Relaxed structures: Im-3m Fe(110) on Pnma LaInO3(001)

8 cells of Fe(110) on 1 of LaInO3(001), with [001] along [100]; the film is strained by +4.0% and +1.9% in the plane and −3.2% along its normal. The learned potential PET-MAD placed the film on the substrate, for up to three pairs of terminations. DFT then relaxed up to 6 Å on each side of the interface, with the rest of the substrate held and the rest of the film rigid, and the same atoms of each slab alone.

The interface (Fe48In14La14O42), relaxed in r2SCAN+rVV10:
118
Lattice="5.9405 0 0 0 8.2268 0 0 0 44.8" pbc="T T F"
O 2 0.188 7.192
O 1.998 3.937 7.188
O 0.218 6.17 7.643
La 2.643 6.176 7.944
La 3.077 2.068 7.97
In 0.108 4.127 8.094
In 0.109 8.217 8.097
O 5.572 2.055 8.363
O 4.167 4.569 9.108
O 4.176 7.763 9.116
O 1.112 7.859 9.949
O 1.103 4.466 9.952
O 2.683 2.055 10.24
La 5.608 6.168 10.764
In 2.987 4.122 10.889
In 2.99 8.218 10.888
La 0.331 2.059 11.005
O 3.254 6.169 11.536
O 4.741 0.528 12.035
O 4.739 3.587 12.036
O 1.791 0.496 12.637
O 1.791 3.617 12.637
O 0.27 6.17 13.103
La 3.288 2.057 13.668
In 0 0 13.757
In 0 4.113 13.757
La 2.652 6.17 13.847
O 5.67 2.057 14.412
O 4.149 4.61 14.878
O 4.149 7.731 14.878
O 1.179 4.61 15.499
O 1.179 7.731 15.499
O 2.7 2.057 15.965
La 5.622 6.17 16.53
In 2.97 0 16.619
In 2.97 4.113 16.619
La 0.318 2.057 16.709
O 3.241 6.17 17.273
O 4.761 0.496 17.74
O 4.761 3.617 17.74
O 1.791 0.496 18.36
O 1.791 3.617 18.36
O 0.27 6.17 18.827
La 3.288 2.057 19.392
In 0 0 19.481
In 0 4.113 19.481
La 2.652 6.17 19.57
O 5.67 2.057 20.135
O 4.149 4.61 20.602
O 4.149 7.731 20.602
O 1.161 4.594 21.203
O 1.17 7.733 21.198
O 2.7 2.051 21.705
La 5.628 6.171 22.201
In 2.937 0.024 22.326
In 2.934 4.076 22.306
La 0.197 2.061 22.511
O 3.223 6.165 22.794
O 4.607 0.513 23.714
O 4.586 3.607 23.714
O 1.582 0.517 23.964
O 1.586 3.612 23.97
O 0.261 6.158 24.453
La 2.65 6.069 25.026
La 3.075 2.048 25.055
In 5.924 4.217 25.44
In 0.023 8.101 25.433
O 3.032 4.384 26.544
O 3.05 7.698 26.567
O 4.422 1.943 26.933
Fe 1.582 3.982 27.85
Fe 0.173 1.896 27.925
Fe 4.541 3.978 27.868
Fe 0.073 6.015 27.944
Fe 1.584 8.047 27.857
Fe 4.54 8.036 27.867
Fe 3.107 6.009 27.982
Fe 2.981 1.894 28.219
Fe 3.057 3.948 29.927
Fe 0.094 3.964 29.887
Fe 1.566 6.008 29.918
Fe 4.561 6.004 29.927
Fe 0.091 8.048 29.886
Fe 3.058 8.063 29.928
Fe 1.527 1.894 30.008
Fe 4.589 1.893 30.012
Fe 0.093 1.885 31.932
Fe 3.057 1.886 31.919
Fe 4.554 3.948 31.891
Fe 1.569 3.951 31.896
Fe 0.092 5.999 31.886
Fe 3.059 5.999 31.894
Fe 1.568 8.048 31.894
Fe 4.554 8.051 31.89
Fe 1.575 1.88 33.845
Fe 4.546 1.88 33.845
Fe 0.09 3.937 33.845
Fe 3.061 3.937 33.845
Fe 1.575 5.993 33.845
Fe 4.546 5.993 33.845
Fe 0.09 8.05 33.845
Fe 3.061 8.05 33.845
Fe 0.09 1.88 35.798
Fe 3.061 1.88 35.798
Fe 1.575 3.937 35.798
Fe 4.546 3.937 35.798
Fe 0.09 5.993 35.798
Fe 3.061 5.993 35.798
Fe 1.575 8.05 35.798
Fe 4.546 8.05 35.798
Fe 1.575 1.88 37.751
Fe 4.546 1.88 37.751
Fe 0.09 3.937 37.751
Fe 3.061 3.937 37.751
Fe 1.575 5.993 37.751
Fe 4.546 5.993 37.751
Fe 0.09 8.05 37.751
Fe 3.061 8.05 37.751

The strained slab of Im-3m Fe(110) alone (Fe48), relaxed in r2SCAN+rVV10:
48
Lattice="5.9405 0 0 0 8.2268 0 0 0 23.04" pbc="T T F"
Fe 0.045 1.533 6.679
Fe 3.015 1.533 6.679
Fe 1.53 3.59 6.679
Fe 4.5 3.59 6.679
Fe 0.045 5.647 6.679
Fe 3.015 5.647 6.679
Fe 1.53 7.704 6.679
Fe 4.5 7.704 6.679
Fe 1.53 1.534 8.586
Fe 4.5 1.534 8.586
Fe 0.044 3.59 8.586
Fe 3.015 3.59 8.586
Fe 1.53 5.647 8.586
Fe 4.5 5.647 8.586
Fe 0.044 7.704 8.586
Fe 3.015 7.704 8.586
Fe 0.044 1.534 10.556
Fe 3.015 1.534 10.556
Fe 1.53 3.59 10.556
Fe 4.5 3.59 10.556
Fe 0.044 5.647 10.556
Fe 3.015 5.647 10.556
Fe 1.53 7.704 10.556
Fe 4.5 7.704 10.556
Fe 1.53 1.534 12.496
Fe 4.5 1.534 12.496
Fe 0.044 3.59 12.496
Fe 3.015 3.59 12.496
Fe 1.53 5.647 12.496
Fe 4.5 5.647 12.496
Fe 0.044 7.704 12.496
Fe 3.015 7.704 12.496
Fe 0.044 1.534 14.45
Fe 3.015 1.534 14.45
Fe 1.53 3.59 14.45
Fe 4.5 3.59 14.45
Fe 0.044 5.647 14.45
Fe 3.015 5.647 14.45
Fe 1.53 7.704 14.45
Fe 4.5 7.704 14.45
Fe 1.53 1.534 16.403
Fe 4.5 1.534 16.403
Fe 0.044 3.59 16.403
Fe 3.015 3.59 16.403
Fe 1.53 5.647 16.403
Fe 4.5 5.647 16.403
Fe 0.044 7.704 16.403
Fe 3.015 7.704 16.403
